Relaxed surfaces of Y2MgNi16 (R3m)

Miller indices refer to the conventional cell with roughly a = 8.3 Å, c = 12.0 Å. A slab's termination, or an adsorbate's site, needn't be the most stable one. Unless it was free, the lattice is the bulk crystal's, which may come from another functional.

A (10-11) slab (4 Mg, 64 Ni and 8 Y atoms, net moment 32 μB), relaxed in r2SCAN with the first 28 atoms held:
76
Lattice="6.2332 0 0 1.4943 12.3765 0 0 0 27.6054" pbc="T T F"
Ni 6.225 5.518 11.652
Ni 6.972 11.706 11.652
Ni 3.557 0.402 12.639
Ni 0.826 3.483 12.639
Y 3.903 3.46 12.619
Ni 4.304 6.591 12.639
Y 4.65 9.648 12.619
Ni 1.573 9.671 12.639
Ni 5.847 1.315 12.914
Ni 2.007 5.647 12.914
Ni 6.594 7.503 12.914
Ni 2.754 11.836 12.914
Ni 1.887 1.673 13.803
Ni 2.634 7.861 13.803
Mg 5.896 5.227 14.206
Mg 6.643 11.416 14.206
Ni 4.2 1.514 14.762
Ni 6.225 2.719 14.769
Ni 2.007 3.988 14.762
Ni 3.445 5.854 14.769
Ni 4.947 7.702 14.762
Ni 6.972 8.907 14.769
Ni 2.754 10.176 14.762
Ni 4.192 12.042 14.769
Ni 0.439 0.389 15.419
Ni 1.186 6.578 15.419
Ni 4.304 3.815 15.729
Ni 5.051 10.004 15.729
Mg 5.722 10.643 7.838
Mg 5.045 4.429 7.863
Ni 2.136 7.425 7.981
Ni 1.971 9.706 8.642
Ni 3.599 0.848 8.679
Ni 5.716 1.914 8.669
Ni 1.302 3.422 8.684
Ni 2.668 5.306 8.653
Ni 4.354 7.009 8.652
Ni 6.341 8.197 8.66
Ni 3.326 11.642 8.669
Ni 6.584 5.824 9.257
Ni 7.239 11.964 9.313
Ni 3.591 3.134 9.515
Ni 4.265 9.358 9.482
Ni 5.875 3.544 10.373
Ni 4.254 5.376 10.383
Ni 6.568 9.74 10.405
Ni 4.94 11.569 10.388
Y 1.513 1.336 10.727
Ni 4.671 1.364 10.733
Ni 1.937 4.46 10.733
Y 2.26 7.533 10.73
Ni 5.395 7.562 10.73
Ni 2.643 10.652 10.724
Ni 6.586 4.199 16.62
Ni 4.947 6.035 16.622
Ni 7.334 10.373 16.613
Ni 5.703 12.225 16.609
Y 2.257 2 16.831
Y 3.002 8.189 16.794
Ni 5.388 1.995 16.863
Ni 2.629 5.118 16.867
Ni 6.121 8.196 16.87
Ni 3.383 11.275 16.866
Ni 6.951 6.181 17.908
Ni 7.702 12.334 17.895
Ni 4.309 1.092 18.749
Ni 5.029 7.276 18.74
Ni 2.326 10.301 18.733
Y 5.462 10.391 18.728
Ni 1.616 4.155 18.759
Y 4.706 4.153 18.75
Ni 2.076 0.095 18.942
Ni 0.368 2.043 18.935
Ni 2.858 6.362 18.894
Ni 1.145 8.269 18.899
Ni 2.572 2.272 19.663

A (10-11) slab (2 Mg, 32 Ni and 4 Y atoms, net moment 15.3 μB), relaxed in r2SCAN with the first 13 atoms held:
38
Lattice="6.2332 0 0 -0.7471 6.1882 0 0 0 26.6688" pbc="T T F"
Ni -0.439 5.915 11.417
Ni 2.677 3.153 11.728
Ni 0.386 3.524 12.606
Ni 2.033 5.383 12.606
Ni 1.593 1.34 12.866
Y 4.734 1.329 12.856
Ni 4.346 4.446 12.866
Ni 0.009 5.518 13.803
Ni 2.677 0.402 14.79
Y 2.33 3.46 14.77
Ni 5.407 3.483 14.79
Ni 0.386 1.315 15.065
Ni 4.227 5.647 15.065
Ni 0.83 4.79 7.757
Ni -0.035 2.837 8.688
Y 3.092 2.785 8.666
Ni 2.665 5.883 8.688
Ni 1.106 0.617 8.936
Ni 5.006 5.016 8.936
Ni 5.063 1.037 9.793
Mg 1.098 4.552 10.232
Ni 2.76 0.851 10.745
Ni 4.972 3.346 10.745
Ni 0.752 2.051 10.764
Ni 3.54 5.196 10.764
Ni 4.356 1.664 15.956
Mg 0.337 5.227 16.341
Ni 2.023 1.491 16.914
Ni 0.016 2.725 16.931
Ni 4.248 4.001 16.914
Ni 2.783 5.846 16.931
Ni 5.82 0.366 17.649
Ni 1.943 3.803 17.919
Ni -0.361 4.256 18.707
Ni 1.218 6.037 18.707
Y 3.99 1.989 18.876
Ni 0.837 1.987 18.95
Ni 3.613 5.119 18.95

A (11-20) slab (3 Mg, 48 Ni and 6 Y atoms, net moment 22.8 μB), relaxed in r2SCAN with the first 19 atoms held:
57
Lattice="6.2332 0 0 1.4943 9.2079 0 0 0 26.4647" pbc="T T F"
Mg 3.655 0.641 11.785
Ni 1.204 1.484 11.785
Ni 5.178 2.457 11.785
Y 0.752 4.609 11.785
Ni 3.893 4.625 11.785
Y 3.156 7.474 11.785
Ni 6.312 7.505 11.785
Ni 5.998 0.091 13.027
Ni 2.706 2.854 13.025
Ni 5.1 6.076 13.438
Ni 0.393 2.332 13.845
Ni 4.73 3.755 13.825
Ni 2.81 5.213 13.843
Ni 2.062 0.609 13.862
Ni 1.14 6.936 13.86
Ni 5.477 8.359 13.88
Ni 4.353 1.472 14.267
Ni 6.746 4.695 14.678
Ni 3.453 7.458 14.68
Mg 4.455 5.257 7.356
Ni 1.883 6.121 7.62
Ni 5.511 2.844 7.714
Ni 4.737 9.176 7.723
Y 2.38 2.888 7.841
Y 1.508 9.158 7.788
Ni 5.941 7.06 7.95
Ni 6.703 4.72 8.81
Ni 3.502 7.399 8.766
Ni 4.354 1.469 9.318
Ni 2.824 5.196 9.636
Ni 2.046 0.597 9.677
Ni 0.386 2.329 9.721
Ni 4.72 3.774 9.702
Ni 1.192 6.923 9.76
Ni 5.435 8.369 9.78
Ni 5.093 6.064 10.139
Ni 5.993 0.093 10.56
Ni 2.715 2.851 10.563
Y 6.235 0.022 15.847
Y 2.416 2.858 15.829
Ni 3.135 0.024 15.926
Ni 5.556 2.901 15.948
Mg 4.392 5.227 15.879
Ni 1.952 6.072 15.95
Ni 5.915 7.063 15.904
Ni 3.403 7.554 17.312
Ni 6.847 4.59 17.358
Ni 4.345 1.49 17.676
Ni 2.116 0.688 17.936
Ni 1.128 6.92 17.937
Ni 5.539 8.402 17.93
Ni 6.586 2.257 17.951
Ni 4.699 3.774 18
Ni 2.865 5.277 17.976
Ni 5.138 6.098 18.072
Ni 2.519 2.99 18.444
Ni 7.688 9.191 18.486

A (01-12) slab (3 Mg, 48 Ni and 6 Y atoms, net moment 23.7 μB), relaxed in r2SCAN with the first 19 atoms held:
57
Lattice="6.2332 0 0 0 8.2699 0 0 0 28.2577" pbc="T T F"
Ni 5.721 1.242 12.34
Ni 2.34 4.135 12.27
Y 5.482 4.135 12.254
Ni 5.721 7.028 12.34
Mg 1.831 0 12.89
Ni 3.424 2.077 12.858
Ni 3.424 6.193 12.858
Ni 4.282 0 13.732
Ni 1.133 2.482 13.72
Ni 1.133 5.788 13.72
Ni 5.093 2.06 14.58
Ni 5.093 6.21 14.58
Ni 0.308 0 14.705
Ni 2.781 1.24 15.103
Y 3.077 4.135 15.119
Ni 6.154 4.135 15.149
Ni 2.781 7.03 15.103
Ni 0.756 2.04 16.004
Ni 0.756 6.23 16.004
Y 6.178 0 7.821
Mg 2.7 4.135 7.841
Ni 3.037 0 7.926
Ni 0.202 2.934 7.911
Ni 0.202 5.336 7.911
Ni 4.179 1.975 8.378
Ni 4.179 6.295 8.378
Ni 1.867 1.77 9.023
Ni 1.867 6.5 9.023
Ni 4.971 4.135 9.182
Ni 5.818 2.072 10.033
Ni 1.201 4.135 9.955
Ni 5.818 6.198 10.033
Ni 0.693 0 10.53
Ni 3.478 2.916 10.501
Ni 3.478 5.354 10.501
Y 3.792 0 10.57
Ni 1.492 2.102 11.382
Ni 1.492 6.168 11.382
Ni 1.598 0 16.888
Y 4.742 0 16.852
Ni 4.968 2.89 16.908
Ni 4.968 5.38 16.908
Ni 2.685 2.063 17.462
Mg 1.047 4.135 17.502
Ni 2.685 6.207 17.462
Ni 0.392 1.686 18.353
Ni 3.592 4.135 18.379
Ni 0.392 6.584 18.353
Ni 4.362 2.047 19.144
Ni 4.362 6.223 19.144
Ni 5.819 4.135 19.438
Ni 1.999 2.92 19.618
Ni 1.999 5.35 19.618
Y 2.354 0 19.686
Ni 5.482 0 19.69
Ni 0.029 2.048 20.586
Ni 0.029 6.222 20.586

A (0001) slab (3 Mg, 48 Ni and 6 Y atoms, net moment 23.5 μB), relaxed in r2SCAN with the first 19 atoms held:
57
Lattice="8.2699 0 0 -4.1349 7.1619 0 0 0 26.4146" pbc="T T F"
Y 0 4.775 11.657
Ni 2.482 0.001 11.836
Ni 5.788 0.001 11.836
Ni 1.242 2.149 11.836
Ni 7.028 2.149 11.836
Ni 2.895 5.012 11.836
Ni 5.375 5.012 11.836
Y 4.135 2.387 11.924
Ni 0 0 13.12
Ni 4.135 0.011 13.709
Ni 2.077 3.576 13.709
Ni 6.193 3.576 13.709
Ni 0 2.356 13.827
Ni -2.095 5.984 13.827
Ni 2.095 5.984 13.827
Ni 2.06 1.189 13.955
Ni 6.21 1.189 13.955
Ni 4.135 4.783 13.955
Mg 0 4.775 14.758
Y 0 0 7.739
Ni 2.954 0.299 7.895
Ni 5.316 0.299 7.895
Ni 1.736 2.409 7.895
Ni 6.534 2.409 7.895
Ni 2.917 4.454 7.895
Ni 5.353 4.454 7.895
Y 0 4.775 8.009
Ni 4.135 2.387 8.684
Ni 0 2.384 9.652
Ni -2.07 5.97 9.652
Ni 2.07 5.97 9.652
Ni 2.107 1.217 9.835
Ni 6.162 1.217 9.835
Ni 4.135 4.729 9.835
Ni 4.135 0 9.988
Ni -2.068 3.581 9.988
Ni 2.068 3.581 9.988
Mg 0 0 10.769
Y 4.135 2.387 15.764
Ni -1.248 2.642 15.824
Ni 1.248 2.642 15.824
Ni -2.471 4.76 15.824
Ni 2.471 4.76 15.824
Ni -1.223 6.922 15.824
Ni 1.223 6.922 15.824
Y 0 0 15.946
Ni 0 4.775 17.246
Ni 2.129 1.229 17.635
Ni 6.141 1.229 17.635
Ni 4.135 4.703 17.635
Ni 4.135 0.007 17.831
Ni 0 2.343 17.801
Ni 2.073 3.578 17.831
Ni 6.196 3.578 17.831
Ni -2.106 5.99 17.801
Ni 2.106 5.99 17.801
Mg 4.135 2.387 18.996

A (01-11) slab (5 Mg, 80 Ni and 10 Y atoms, net moment 41.1 μB), relaxed in r2SCAN with the first 36 atoms held:
95
Lattice="8.2699 0 0 -4.1349 13.9926 0 0 0 25.8467" pbc="T T F"
Ni 2.058 6.589 11.032
Ni 6.212 6.589 11.032
Y 0 13.546 11.003
Ni 2.04 2.037 11.075
Ni 6.23 2.037 11.075
Y 0 4.447 11.139
Ni -1.653 9.036 11.093
Ni 1.653 9.036 11.093
Ni -2.075 11.465 11.157
Ni 2.075 11.465 11.157
Ni 2.893 4.249 11.299
Ni 5.377 4.249 11.299
Ni 4.135 10.139 11.752
Ni 0 10.65 12.044
Ni 4.135 6.066 12.141
Ni 0 1.532 12.172
Mg 4.135 2.217 12.59
Ni 2.895 7.935 12.941
Ni 5.375 7.935 12.941
Ni 2.058 0.703 13.083
Ni 6.212 0.703 13.083
Ni 1.653 3.15 13.144
Ni 6.617 3.15 13.144
Y 0 7.66 13.054
Ni -2.095 10.143 13.125
Ni 2.095 10.143 13.125
Ni 2.075 5.579 13.208
Ni 6.195 5.579 13.208
Y 4.135 12.553 13.19
Ni -1.242 12.355 13.35
Ni 1.242 12.355 13.35
Ni 4.135 4.253 13.803
Ni 0 4.764 14.095
Ni 4.135 0.18 14.192
Ni 4.135 9.639 14.222
Mg 0 10.324 14.641
Ni 0 7.326 7.848
Ni 0 3.8 8.227
Mg 4.135 13.79 8.238
Ni 0 13.437 8.293
Ni -1.27 5.649 8.95
Ni 1.27 5.649 8.95
Ni 2.408 0.942 9.016
Ni 5.862 0.942 9.016
Y 4.135 5.324 9.015
Ni -1.982 7.961 8.969
Ni 1.982 7.961 8.969
Y 0 10.324 9.085
Ni -1.994 12.498 9.065
Ni 1.994 12.498 9.065
Ni 2.011 3.369 9.203
Ni 6.259 3.369 9.203
Ni -2.883 10.151 9.34
Ni 2.883 10.151 9.34
Ni 0 1.839 9.686
Ni 4.135 2.518 9.904
Ni 0 7.449 10.144
Ni 4.135 11.97 10.077
Mg 4.135 8.09 10.458
Ni -2.926 13.859 10.847
Ni 2.926 13.859 10.847
Ni 2.879 2.023 14.981
Ni 5.391 2.023 14.981
Y 0 1.905 15.073
Ni -2.077 8.808 15.117
Ni 2.077 8.808 15.117
Ni 2.076 4.27 15.217
Ni 6.194 4.27 15.217
Y 4.135 6.675 15.214
Ni -2.45 11.267 15.228
Ni 2.45 11.267 15.228
Ni -1.271 6.467 15.342
Ni 1.271 6.467 15.342
Ni -2.07 13.678 15.268
Ni 2.07 13.678 15.268
Ni 0 12.333 15.921
Ni 4.135 12.809 16.238
Ni 4.135 3.615 16.295
Ni 0 8.215 16.276
Ni -1.216 10.153 16.947
Ni 1.216 10.153 16.947
Mg 0 4.875 17.008
Ni 1.992 2.886 17.087
Ni 6.278 2.886 17.087
Y 4.135 9.916 17.093
Y 4.135 0.786 17.188
Ni 2.727 5.322 17.235
Ni 5.542 5.322 17.235
Ni -2.118 7.748 17.187
Ni 2.118 7.748 17.187
Ni -2.009 12.423 17.248
Ni 2.009 12.423 17.248
Ni 1.212 0.67 17.25
Ni 7.058 0.67 17.25
Ni 4.135 7.039 18.032

A (02-21) slab (3 Mg, 48 Ni and 6 Y atoms, net moment 23.7 μB), relaxed in r2SCAN with the first 23 atoms held:
57
Lattice="8.2699 0 0 -4.1349 8.3619 0 0 0 24.9481" pbc="T T F"
Y 0 3.591 10.434
Ni 2.075 1.612 11.095
Ni 6.195 1.612 11.095
Ni 4.135 5.796 11.082
Mg 0 6.563 11.319
Ni -2.482 7.603 11.628
Ni 2.482 7.603 11.628
Ni 4.135 0.472 11.996
Ni 0 1.039 12.154
Ni -2.077 5.216 12.169
Ni 2.077 5.216 12.169
Y 4.135 3.165 12.798
Ni -1.242 3.013 13.002
Ni 1.242 3.013 13.002
Ni 2.095 0.813 13.327
Ni 6.175 0.813 13.327
Ni 0 4.98 13.372
Ni -1.24 6.989 13.69
Ni 1.24 6.989 13.69
Y 4.135 6.75 13.866
Ni 4.135 0.593 14.514
Ni -2.06 4.77 14.526
Ni 2.06 4.77 14.526
Mg 4.135 3.156 7.701
Ni 0 2.855 7.839
Ni -2.214 6.773 7.799
Ni 2.214 6.773 7.799
Ni -1.767 4.442 8.175
Ni 1.767 4.442 8.175
Ni 0 6.203 8.644
Ni 4.135 5.487 8.658
Ni 1.998 2.112 8.797
Ni 6.271 2.112 8.797
Y 0 0.022 9.372
Ni -1.23 8.227 9.495
Ni 1.23 8.227 9.495
Ni 4.135 1.811 9.927
Ni -2.072 6.013 9.906
Ni 2.072 6.013 9.906
Ni 2.916 3.832 10.235
Ni 5.354 3.832 10.235
Mg 0 1.342 14.692
Ni 2.452 2.43 15.05
Ni 5.818 2.43 15.05
Ni 0 3.618 15.469
Ni 2.092 0.006 15.671
Ni 6.178 0.006 15.671
Ni 4.135 4.217 15.657
Y 0 6.299 16.113
Ni -2.895 6.178 16.298
Ni 2.895 6.178 16.298
Ni 2.012 4.025 16.748
Ni 6.258 4.025 16.748
Ni 4.135 8.132 16.725
Ni 1.167 1.846 16.931
Ni 7.103 1.846 16.931
Y 4.135 1.78 17.069

A (11-23) slab (4 Mg, 64 Ni and 8 Y atoms, net moment 31.5 μB), relaxed in r2SCAN with the first 27 atoms held:
76
Lattice="6.2332 0 0 -0.7471 13.2316 0 0 0 26.0357" pbc="T T F"
Ni 4.974 8.276 10.815
Ni 2.677 9.239 11.01
Ni 0.756 4.821 11.095
Ni 5.093 0.482 11.187
Ni 2.781 1.433 11.392
Ni 4.974 5.948 11.679
Ni 0.386 9.919 11.678
Mg 1.084 7.304 11.763
Y 2.33 11.956 12.414
Ni 5.407 11.966 12.442
Ni 0.756 0.996 12.514
Ni 2.677 5.345 12.455
Ni 1.593 3.211 12.62
Y 4.734 3.206 12.605
Ni 3.535 7.597 12.552
Ni 4.346 9.823 12.631
Ni 0.386 5.266 13.405
Ni 2.033 9.236 13.406
Ni -0.439 7.935 13.465
Ni 4.974 0.523 13.692
Ni 2.677 1.486 13.887
Ni 0.009 10.3 13.972
Ni 4.346 5.961 14.064
Ni 2.033 6.911 14.269
Ni 0.386 2.166 14.555
Ni 4.227 11.427 14.557
Mg 0.337 12.782 14.64
Ni 1.044 7.61 7.711
Ni 0.738 10.027 7.736
Ni 2.706 11.464 7.818
Ni 5.733 2.863 8.143
Ni 0.584 12.395 8.227
Ni 3.443 3.861 8.273
Mg 1.979 1.733 8.419
Ni 5.088 8.415 8.387
Ni 2.857 9.177 8.556
Ni 5.739 0.526 8.844
Ni 1.123 4.407 8.803
Ni -0.077 6.477 9.501
Y 3.089 6.477 9.543
Ni 2.684 13.102 9.557
Ni 4.273 2.134 9.724
Ni 0.784 8.721 9.66
Ni 1.592 10.992 9.809
Y 4.78 10.963 9.761
Ni 5.073 4.359 9.854
Ni 0.485 2.386 10.446
Ni 2.711 3.709 10.513
Ni 0.398 13.106 10.468
Ni 1.943 10.821 15.326
Y 2.197 4.248 15.351
Ni 5.411 4.22 15.351
Ni 0.007 6.464 15.435
Ni 2.796 13.073 15.427
Ni 4.365 2.057 15.477
Ni 0.877 8.691 15.48
Y 3.983 8.686 15.454
Ni 2.051 1.504 16.251
Ni -0.339 10.735 16.3
Ni 5.814 0.199 16.366
Ni 4.188 5.976 16.497
Ni 1.887 6.972 16.808
Ni -0.028 2.587 16.932
Ni 3.617 11.432 16.94
Ni 1.263 12.374 17.12
Ni 4.078 3.607 17.299
Ni -0.362 7.812 17.361
Mg 0.042 5.143 17.875
Ni 1.933 3.09 18.087
Y 1.639 9.695 18.062
Ni 4.696 9.699 18.121
Y 4.01 0.894 18.193
Ni 2.743 5.297 18.184
Ni 3.706 7.554 18.17
Ni 0.937 0.906 18.257
Ni 5.484 11.952 18.279

A (12-32) slab (5 Mg, 80 Ni and 10 Y atoms, net moment 39.5 μB), relaxed in r2SCAN with the first 34 atoms held:
95
Lattice="9.3284 0 0 0.9985 10.3076 0 0 0 27.4356" pbc="T T F"
Ni 1.93 6.481 11.672
Ni 6.594 6.496 11.661
Mg 2.217 9.082 11.689
Ni 5.715 2.529 11.889
Ni 7.32 4.24 12.108
Ni 8.914 5.989 12.381
Ni 3.363 2.016 12.595
Ni 8.027 2.028 12.586
Ni 4.253 9.806 12.662
Ni 1.051 1.204 12.875
Y 4.218 4.817 12.884
Ni 9.417 9.992 12.912
Ni 7.813 8.088 13.122
Ni 0.799 7.737 13.391
Ni 5.463 7.781 13.359
Ni 3.149 7.423 13.617
Y 5.669 0.357 13.817
Ni 1.523 5.524 13.834
Ni 8.914 3.999 13.862
Ni 1.93 3.178 14.129
Ni 6.594 3.163 14.14
Mg 6.881 5.765 14.158
Ni 2.049 9.519 14.357
Ni 2.656 0.923 14.576
Ni 4.249 2.671 14.849
Ni 8.917 6.489 15.131
Ni 4.361 9.018 15.055
Ni 9.025 9.006 15.064
Ni 6.713 8.194 15.343
Y 8.882 1.5 15.352
Ni 4.753 6.674 15.38
Ni 3.149 4.77 15.59
Ni 0.799 4.464 15.827
Ni 5.463 4.42 15.859
Ni 3.344 8.462 7.751
Ni 8.116 8.652 7.84
Ni 2.869 6.033 7.906
Ni 1.053 7.861 7.978
Y 3.061 1.122 8.145
Ni 8.463 6.352 8.099
Ni 6.872 4.517 8.291
Ni 4.48 4.216 8.351
Ni 9.149 4.033 8.562
Ni 2.171 3.757 8.761
Ni 7.968 0.283 8.898
Mg 5.979 2.062 8.876
Y 5.646 7.008 8.876
Ni 0.554 1.906 9.014
Ni 1.946 9.829 9.132
Ni 6.616 9.808 9.185
Ni 1.039 5.826 9.445
Ni 2.63 7.566 9.687
Ni 4.281 9.297 9.894
Ni 7.849 2.786 10.219
Ni 3.4 5.333 10.154
Ni 8.054 5.341 10.168
Ni 5.738 4.461 10.348
Ni 3.807 2.979 10.369
Y 8.874 8.155 10.449
Ni 2.161 1.077 10.693
Ni 4.484 0.768 10.854
Ni 9.128 0.775 10.887
Ni 6.816 0.511 11.073
Y 1.015 3.661 11.376
Ni 4.255 7.328 11.401
Ni 6.192 8.853 11.352
Ni 7.8 4.07 16.087
Y 2.038 7.348 16.249
Ni 6.167 2.199 16.31
Ni 4.261 0.725 16.364
Mg 2.214 2.467 16.573
Ni 2.931 10.172 16.601
Ni 7.613 10.16 16.66
Ni 6.683 6.209 16.855
Ni 8.354 7.921 17.077
Ni 9.963 9.639 17.218
Ni 8.961 5.648 17.526
Ni 4.328 5.664 17.487
Ni 4.274 3.076 17.644
Ni 9.444 3.319 17.835
Y 5.303 8.563 17.811
Ni 7.823 1.538 17.924
Ni 1.936 5.013 17.954
Ni 0.752 1.101 18.321
Ni 5.496 1.104 18.344
Ni 3.114 0.813 18.464
Y 6.693 4.001 18.661
Ni 0.746 7.406 18.689
Ni 2.494 9.137 18.652
Ni 2.209 2.915 19.02
Ni 3.067 6.876 19.023
Ni 7.608 6.922 19.014
Mg 8.416 9.56 19.21
Ni 3.789 4.612 19.452
Ni 5.408 6.345 19.454

A (10-10) slab (5 Mg, 80 Ni and 10 Y atoms, net moment 39 μB), relaxed in r2SCAN with the first 29 atoms held:
95
Lattice="8.2699 0 0 0 12.0208 0 0 0 27.2375" pbc="T T F"
Ni 2.895 7.933 11.474
Ni 5.375 7.933 11.474
Ni 2.06 2.038 12.426
Ni 6.21 2.038 12.426
Ni 2.058 5.799 12.425
Ni 6.212 5.799 12.425
Ni 2.095 9.924 12.446
Ni 6.175 9.924 12.446
Ni 1.242 11.94 13.385
Ni 7.028 11.94 13.385
Y 4.135 0.007 13.624
Ni 0 1.91 13.592
Y 4.135 3.747 13.624
Ni 0 6.045 13.632
Mg 4.135 6.848 13.624
Ni 1.653 7.933 13.625
Ni 6.617 7.933 13.625
Ni 4.135 9.217 13.624
Ni 0 9.806 13.634
Ni 1.24 3.926 13.861
Ni 7.03 3.926 13.861
Ni 2.077 1.792 14.812
Ni 6.193 1.792 14.812
Ni 2.04 5.917 14.833
Ni 6.23 5.917 14.833
Ni 2.075 10.052 14.813
Ni 6.195 10.052 14.813
Ni 2.893 7.933 15.773
Ni 5.377 7.933 15.773
Ni 6.256 1.68 7.798
Ni 2.251 5.959 7.783
Ni 5.983 5.97 7.776
Mg 4.073 2.882 8.498
Ni 1.223 7.858 8.746
Ni 6.628 3.913 8.791
Ni 8.245 5.784 8.757
Ni 7.019 7.855 8.751
Ni 0.022 2.126 8.936
Ni 1.591 3.977 8.9
Ni 8.258 9.855 8.895
Ni 4.127 5.203 9.049
Y 4.123 7.96 8.977
Y 4.152 11.802 9.06
Ni 7.073 11.929 9.139
Ni 1.133 11.923 9.251
Ni 2.102 1.912 9.964
Ni 6.205 1.932 10.041
Ni 2.073 9.792 9.975
Ni 6.187 9.797 9.977
Ni 6.212 6.012 10.063
Ni 2.045 6.05 10.077
Ni 2.91 3.914 10.93
Ni 5.345 3.926 10.952
Ni 0.028 1.195 11.227
Ni 4.137 1.798 11.21
Y 8.257 4.019 11.246
Ni 4.133 10.035 11.213
Ni 5.817 11.945 11.244
Ni 2.458 11.952 11.235
Ni 4.132 5.918 11.28
Y 8.265 7.735 11.273
Mg 8.262 10.822 11.269
Ni 4.134 2.076 15.969
Mg 8.258 2.823 16.017
Ni 2.445 3.929 16.018
Ni 5.821 3.927 16.02
Ni 0.015 5.187 15.983
Ni 4.135 5.782 16.025
Y 8.262 8.03 15.975
Ni 4.136 9.92 16.031
Y 8.264 11.759 15.987
Ni 2.918 11.934 16.308
Ni 5.351 11.935 16.312
Ni 2.045 1.893 17.179
Ni 6.199 1.907 17.206
Ni 2.085 6.019 17.239
Ni 6.218 6.031 17.19
Ni 2.09 9.824 17.249
Ni 6.17 9.811 17.267
Ni 1.194 3.914 18.139
Ni 4.113 1.229 18.221
Ni 7.061 3.936 18.223
Y 4.145 7.69 18.223
Y 4.128 4.012 18.298
Ni 0.029 6.001 18.293
Ni 8.261 10.037 18.31
Ni 1.228 7.989 18.414
Ni 1.551 11.911 18.369
Ni 6.705 11.91 18.38
Ni 8.257 1.792 18.476
Ni 7.004 7.954 18.535
Mg 4.133 10.889 18.598
Ni 6.048 2.047 19.432
Ni 2.18 2.055 19.42
Ni 6.233 5.866 19.463

A (21-31) slab (4 Mg, 64 Ni and 8 Y atoms, net moment 32.1 μB), relaxed in r2SCAN with the first 31 atoms held:
76
Lattice="6.2332 0 0 2.2414 14.4176 0 0 0 26.2523" pbc="T T F"
Ni 1.14 6.053 11.169
Ni 5.1 5.109 11.327
Mg 5.896 13.846 11.352
Ni 1.204 0.235 11.594
Ni 5.477 7.423 11.559
Ni 5.178 1.167 11.873
Ni 5.847 9.757 11.854
Ni 3.557 8.814 11.994
Ni 8.24 12.963 12.384
Y 0.752 3.23 12.49
Ni 3.893 3.245 12.495
Ni 1.887 10.46 12.504
Ni 1.259 8.079 12.646
Ni 6.225 11.818 12.932
Ni 2.706 1.193 13.175
Y 3.156 5.974 13.312
Ni 6.312 6.003 13.321
Ni 4.304 13.219 13.332
Ni 4.2 10.725 13.44
Ni 0.393 0.457 13.81
Mg 5.149 8.25 13.993
Ni 6.594 13.93 13.968
Ni 4.73 1.826 14.2
Ni 2.698 9.057 14.235
Ni 5.1 4.161 14.494
Ni 6.672 9.989 14.514
Ni 2.81 3.218 14.635
Ni 1.259 7.366 15.025
Ni 1.14 4.863 15.145
Y 2.246 12.051 15.131
Ni 5.387 12.066 15.136
Ni 5.691 8.515 7.843
Ni 3.624 9.927 8.122
Ni 3.644 7.458 8.265
Ni 3.977 12.359 8.308
Mg 4.244 4.792 8.56
Ni 1.831 11.448 8.584
Ni 5.774 10.699 8.737
Ni 1.85 6.054 8.913
Ni 6.202 12.985 8.925
Ni 2.13 0.034 9.392
Ni 5.784 6.609 9.351
Ni 4.454 0.852 9.474
Ni 2.139 13.623 9.743
Ni 6.765 4.215 9.754
Ni 0.456 1.706 9.924
Y 1.52 8.819 9.874
Ni 4.671 8.845 9.888
Ni 4.809 3.015 10.318
Ni 3.448 6.741 10.506
Ni 2.744 1.958 10.736
Ni 2.798 4.408 10.651
Ni 7.064 11.606 10.672
Y 3.897 11.541 10.772
Ni 0.457 2.507 15.341
Ni 5.45 6.244 15.53
Ni 4.232 10.015 15.788
Y 2.351 0.356 15.886
Ni 5.474 0.405 15.964
Ni 3.57 7.616 16.015
Ni 3.488 5.051 16.181
Ni 1.906 9.276 16.44
Ni 5.881 8.344 16.631
Mg 4.321 2.583 16.928
Ni 1.888 3.418 16.892
Ni 5.921 4.397 16.929
Ni 6.221 10.691 16.914
Ni 6.592 12.992 17.04
Ni 4.279 12.087 17.223
Ni 0.462 1.67 17.553
Y 1.53 6.426 17.635
Ni 2.573 13.642 17.632
Ni 4.747 6.435 17.708
Ni 2.075 11.289 17.846
Y 4.03 9.352 18.383
Ni 7.197 9.225 18.511

A (10-14) slab (4 Mg, 64 Ni and 8 Y atoms, net moment 33 μB), relaxed in r2SCAN with the first 28 atoms held:
76
Lattice="8.2699 0 0 0 10.3559 0 0 0 25.8929" pbc="T T F"
Ni 2.04 4.926 10.97
Ni 6.23 4.926 10.97
Ni 4.135 3.784 11.321
Y 0 8.953 11.272
Mg 4.135 6.401 11.36
Ni 2.895 8.803 11.529
Ni 5.375 8.803 11.529
Ni 2.06 2.793 12.004
Ni 6.21 2.793 12.004
Ni 0 1.668 12.338
Ni 1.653 6.82 12.361
Ni 6.617 6.82 12.361
Ni 2.077 0.497 12.701
Ni 6.193 0.497 12.701
Ni 2.893 4.84 13.192
Ni 5.377 4.84 13.192
Y 0 4.654 13.366
Ni 4.135 9.834 13.395
Ni 4.135 7.318 13.545
Ni 2.095 8.678 13.741
Ni 6.175 8.678 13.741
Y 4.135 2.349 14.043
Ni 0 7.536 14.092
Mg 0 10.153 14.132
Ni 1.24 2.199 14.3
Ni 7.03 2.199 14.3
Ni 2.075 6.545 14.775
Ni 6.195 6.545 14.775
Ni 2.939 7.765 7.74
Ni 5.33 7.765 7.74
Y 0 7.63 8.027
Ni 4.135 9.986 7.976
Ni 4.135 2.236 8.147
Mg 0 2.692 8.096
Ni 2.176 1.073 8.248
Ni 6.094 1.073 8.248
Y 4.135 5.216 8.549
Ni 0 0.102 8.682
Ni 1.168 5.074 8.822
Ni 7.102 5.074 8.822
Ni 2.047 9.389 9.269
Ni 6.223 9.389 9.269
Ni 2.362 3.088 9.514
Ni 5.907 3.088 9.514
Ni 4.135 8.272 9.608
Ni 2.052 7.087 9.913
Ni 6.218 7.087 9.913
Ni 1.236 1.141 10.403
Ni 7.034 1.141 10.403
Ni 0 3.498 10.543
Y 4.135 0.91 10.607
Ni 0 6.109 10.663
Ni 2.466 0.243 15.094
Ni 5.804 0.243 15.094
Ni 4.135 5.396 15.151
Ni 2.084 4.227 15.488
Ni 6.186 4.227 15.488
Ni 1.22 8.626 15.927
Ni 7.05 8.626 15.927
Ni 0 3.174 16.08
Y 4.135 8.399 16.091
Ni 0 0.708 16.433
Ni 2.078 2.075 16.564
Ni 6.192 2.075 16.564
Ni 4.135 0.927 16.698
Y 0 6.201 16.746
Ni 2.884 5.85 17.106
Ni 5.386 5.85 17.106
Mg 4.135 3.528 17.371
Ni 2.106 10.193 17.406
Ni 6.164 10.193 17.406
Ni 1.389 4.051 17.734
Ni 6.881 4.051 17.734
Ni 0 9.064 17.889
Ni 2.048 7.847 17.967
Ni 6.222 7.847 17.967
